Relaxed surfaces of Ni3C (R-3c)

Miller indices refer to the conventional cell with roughly a = 4.6 Å, c = 12.8 Å. A slab's termination, or an adsorbate's site, needn't be the most stable one. Unless it was free, the lattice is the bulk crystal's, which may come from another functional.

A (01-12) slab (8 C and 24 Ni atoms), relaxed in r2SCAN with the first 12 atoms held:
32
Lattice="4.5523 0 0 0 5.0154 0 0 0 26.3116" pbc="T T F"
C 0 0.442 10.927
C 2.276 2.949 10.927
Ni 3.021 1.339 11.507
Ni 3.807 3.847 11.507
Ni 0.786 0.663 12.606
Ni 1.49 3.17 12.606
Ni 3.807 2.494 13.705
Ni 3.021 5.001 13.705
C 0 0.883 14.285
C 2.276 3.391 14.285
Ni 1.531 1.781 14.864
Ni 0.745 4.288 14.864
Ni 3.832 1.602 7.216
Ni 2.996 4.109 7.216
C 2.249 2.456 7.507
C 0.027 4.964 7.507
Ni 1.529 0.853 8.049
Ni 0.747 3.36 8.049
Ni 3.801 0.193 9.263
Ni 3.028 2.701 9.263
Ni 0.746 2.048 10.323
Ni 1.53 4.556 10.323
Ni 3.775 1.102 15.969
Ni 3.053 3.609 15.969
Ni 1.524 0.417 17.01
Ni 0.752 2.924 17.01
C 0.011 1.331 17.688
C 2.266 3.839 17.688
Ni 3.047 2.245 18.231
Ni 3.782 4.753 18.231
Ni 0.93 1.511 19.193
Ni 1.346 4.018 19.193

A (01-12) slab (16 C and 48 Ni atoms), relaxed in r2SCAN:
64
Lattice="5.0154 0 0 0 9.1046 0 0 0 27.4109" pbc="T T F"
Ni 0.263 0.92 7.15
Ni 2.77 1.356 7.15
Ni 4.586 3.008 8.187
Ni 2.044 3.817 8.225
Ni 4.552 7.564 8.225
Ni 2.078 8.373 8.187
C 0.416 4.572 8.584
C 2.923 6.809 8.584
C 0.433 0.014 8.657
C 2.941 2.262 8.657
Ni 3.832 5.303 9.127
Ni 1.324 6.077 9.127
Ni 3.853 0.747 9.338
Ni 1.345 1.529 9.338
Ni 0.648 3.803 10.333
Ni 3.156 7.578 10.333
Ni 3.18 3.054 10.374
Ni 0.672 8.327 10.374
Ni 2.497 5.292 11.403
Ni 5.005 6.089 11.403
Ni 2.501 0.735 11.485
Ni 5.009 1.541 11.485
C 3.389 2.282 12.049
C 0.888 4.563 12.003
C 3.396 6.818 12.003
C 0.881 9.099 12.049
Ni 1.784 3.038 12.621
Ni 4.3 3.813 12.612
Ni 1.793 7.567 12.612
Ni 4.292 8.342 12.621
Ni 1.108 0.794 13.726
Ni 3.616 1.482 13.726
Ni 1.1 5.347 13.685
Ni 3.608 6.034 13.685
Ni 0.416 3.015 14.799
Ni 2.932 3.79 14.789
Ni 0.424 7.591 14.789
Ni 2.923 8.366 14.799
C 1.32 0.011 15.408
C 3.828 2.266 15.408
C 1.327 4.547 15.362
C 3.835 6.834 15.362
Ni 4.722 5.288 15.926
Ni 2.215 6.093 15.926
Ni 4.727 0.74 16.008
Ni 2.219 1.537 16.008
Ni 1.536 3.775 17.037
Ni 4.044 7.606 17.037
Ni 4.068 3.026 17.078
Ni 1.56 8.355 17.078
Ni 3.371 5.299 18.073
Ni 0.863 6.082 18.073
Ni 3.392 0.751 18.284
Ni 0.884 1.525 18.284
C 1.793 0.02 18.827
C 4.3 2.256 18.827
C 1.775 4.566 18.754
C 4.283 6.815 18.754
Ni 2.672 3.012 19.186
Ni 0.13 3.821 19.224
Ni 2.638 7.56 19.224
Ni 0.164 8.369 19.186
Ni 1.946 5.472 20.261
Ni 4.453 5.908 20.261

A (11-23) slab (24 C and 72 Ni atoms), relaxed in r2SCAN:
96
Lattice="7.8848 0 0 -2.6283 9.6803 0 0 0 26.0326" pbc="T T F"
C 5.643 4.53 7.685
Ni 4.929 6.115 7.735
Ni 1.316 0.755 7.884
C 0.055 2.042 7.877
Ni 2.498 5.827 7.937
Ni 6.661 0.75 8.004
Ni 4.2 0.824 7.975
Ni -0.557 5.529 7.967
C -1.437 7.178 7.966
Ni 1.279 3.379 8.197
Ni 4.062 3.682 8.151
Ni 0.059 8.192 8.236
Ni 2.78 8.289 8.214
Ni 6.548 3.161 8.27
Ni 5.264 8.447 8.333
C 1.134 5.11 8.835
C 2.761 0.262 8.898
Ni 2.646 1.947 9.757
Ni 3.893 6.721 9.848
Ni 0.06 1.857 9.864
Ni 5.24 1.911 9.864
Ni 1.22 6.722 9.87
Ni -1.32 6.843 9.888
C 3.932 3.273 9.96
C 2.582 8.025 9.99
Ni 2.556 4.523 10.111
Ni 5.32 4.543 10.134
Ni -0.031 4.445 10.167
Ni 1.309 9.34 10.235
Ni 3.958 9.329 10.23
Ni -1.241 9.395 10.187
C 6.592 1.335 11.027
C 5.259 6.183 11.021
Ni 1.323 2.975 11.784
Ni 3.959 3.011 11.822
Ni 0.009 7.813 11.845
Ni 6.545 2.992 11.876
Ni 2.637 7.799 11.863
Ni 5.241 7.841 11.873
C 0.004 4.278 12.021
C -1.299 9.134 12.015
Ni 5.228 0.741 12.167
Ni 0.006 0.752 12.238
Ni 2.666 0.753 12.166
Ni -1.31 5.595 12.214
Ni 1.34 5.568 12.159
Ni 3.917 5.553 12.152
C 2.629 2.422 12.99
C 1.314 7.211 13.043
Ni 5.253 4.038 13.819
Ni 3.937 8.881 13.795
Ni 0.026 4.08 13.88
Ni 2.603 4.066 13.874
Ni -1.285 8.893 13.866
Ni 1.276 8.88 13.867
C 5.241 0.499 14.018
C 3.939 5.356 14.012
Ni 1.305 1.835 14.169
Ni 3.933 1.821 14.187
Ni 6.586 1.793 14.16
Ni -0.017 6.623 14.211
Ni 5.282 6.642 14.157
Ni 2.62 6.659 14.249
C 6.568 3.451 15.011
C 5.235 8.299 15.006
Ni 5.183 0.239 15.845
Ni -0.016 0.304 15.803
Ni 2.633 0.294 15.798
Ni -1.378 5.09 15.898
Ni 1.387 5.111 15.922
Ni 3.973 5.188 15.866
C 1.36 1.609 16.043
Ni 5.263 2.791 16.144
C 0.01 6.36 16.073
Ni 0.049 2.913 16.185
Ni 2.722 2.912 16.163
Ni -1.298 7.722 16.169
Ni 3.883 7.777 16.168
Ni 1.296 7.686 16.276
C 1.181 9.372 17.134
C 2.809 4.524 17.197
Ni 6.563 1.186 17.7
Ni 1.162 1.344 17.819
Ni 3.883 1.442 17.797
Ni 2.663 6.255 17.836
Ni 5.279 6.473 17.763
Ni -0.12 5.952 17.882
Ni 5.166 8.884 18.028
C 5.379 2.455 18.066
Ni 1.445 3.806 18.096
Ni 4.5 4.105 18.066
Ni -0.257 8.809 18.057
Ni 2.626 8.878 18.149
C 3.888 7.591 18.156
Ni 6.898 3.519 18.298
C 6.184 5.103 18.348

A (10-14) slab (10 C and 30 Ni atoms), relaxed in r2SCAN:
40
Lattice="4.5523 0 0 0 6.7733 0 0 0 25.5531" pbc="T T F"
Ni 0.703 1.051 7.245
Ni 3.849 4.437 7.245
C 2.271 0.378 7.725
C 2.281 3.764 7.725
Ni 3.017 2.065 7.883
Ni 1.535 5.452 7.883
Ni 0.774 3.093 8.589
Ni 3.779 6.48 8.589
Ni 1.576 0.677 9.523
Ni 2.977 4.063 9.523
C 0.003 0.031 10.281
Ni 3.783 1.719 10.302
C 4.549 3.417 10.281
Ni 0.77 5.106 10.302
Ni 1.524 2.709 11.099
Ni 3.029 6.095 11.099
Ni 0.741 0.367 11.975
Ni 3.811 3.753 11.975
Ni 3.062 1.366 12.777
C 2.276 3.06 12.777
Ni 1.49 4.753 12.777
C 2.276 6.446 12.777
Ni 0.741 2.366 13.578
Ni 3.811 5.753 13.578
Ni 1.524 0.024 14.455
Ni 3.029 3.411 14.455
Ni 3.783 1.013 15.251
C 0.003 2.702 15.272
Ni 0.77 4.4 15.251
C 4.549 6.088 15.272
Ni 1.576 2.056 16.03
Ni 2.977 5.443 16.03
Ni 3.779 3.026 16.964
Ni 0.774 6.413 16.964
Ni 3.017 0.667 17.67
Ni 1.535 4.054 17.67
C 2.271 2.355 17.828
C 2.281 5.742 17.828
Ni 0.703 1.682 18.308
Ni 3.849 5.068 18.308

A (11-26) slab (14 C and 42 Ni atoms), relaxed in r2SCAN:
56
Lattice="6.7733 0 0 -3.0596 7.267 0 0 0 23.8625" pbc="T T F"
Ni 1.065 1.971 7.093
Ni 0.002 4.249 7.189
C 0.593 5.924 7.195
Ni -1.129 6.66 7.201
C 3.99 5.936 7.301
Ni 4.342 0.328 7.575
Ni 3.246 2.896 7.618
Ni 2.324 5.285 7.553
Ni 5.707 2.427 8.533
Ni 4.673 4.754 8.513
Ni 3.611 7.243 8.533
C 4 1.726 8.745
C 0.627 1.679 8.78
Ni 2.321 0.961 9.128
Ni 1.326 3.422 9.097
Ni 0.308 5.878 9.126
Ni 4.711 0.564 10.095
Ni 2.659 5.437 10.132
Ni 3.681 2.956 10.157
C 0.961 4.7 10.398
C 4.347 4.688 10.366
Ni 0.284 1.558 10.631
Ni -0.73 3.95 10.628
Ni -1.728 6.402 10.601
Ni 2.672 1.142 11.654
Ni 1.662 3.518 11.661
Ni 0.611 5.962 11.724
C 0.981 0.413 11.931
C 4.368 0.413 11.931
Ni 5.065 2.131 12.139
Ni 4.014 4.575 12.201
Ni 3.004 6.951 12.209
Ni -0.368 4.144 13.234
Ni -1.381 6.535 13.231
Ni 0.631 1.692 13.262
C 1.329 3.405 13.497
C 4.715 3.393 13.465
Ni 3.017 2.656 13.731
Ni 1.995 5.137 13.705
Ni 4.024 0.262 13.767
Ni 5.368 2.215 14.736
Ni 3.355 7.132 14.734
Ni 4.35 4.671 14.765
C -1.725 6.414 15.083
C 1.676 6.367 15.117
Ni 2.065 0.85 15.329
Ni 1.002 3.339 15.349
Ni -0.031 5.667 15.329
Ni 2.43 5.198 16.244
Ni 4.394 0.498 16.288
Ni 3.352 2.808 16.309
C 1.686 2.157 16.561
Ni 0.031 1.433 16.661
C 5.083 2.169 16.668
Ni -1.099 3.844 16.673
Ni -2.162 6.122 16.769
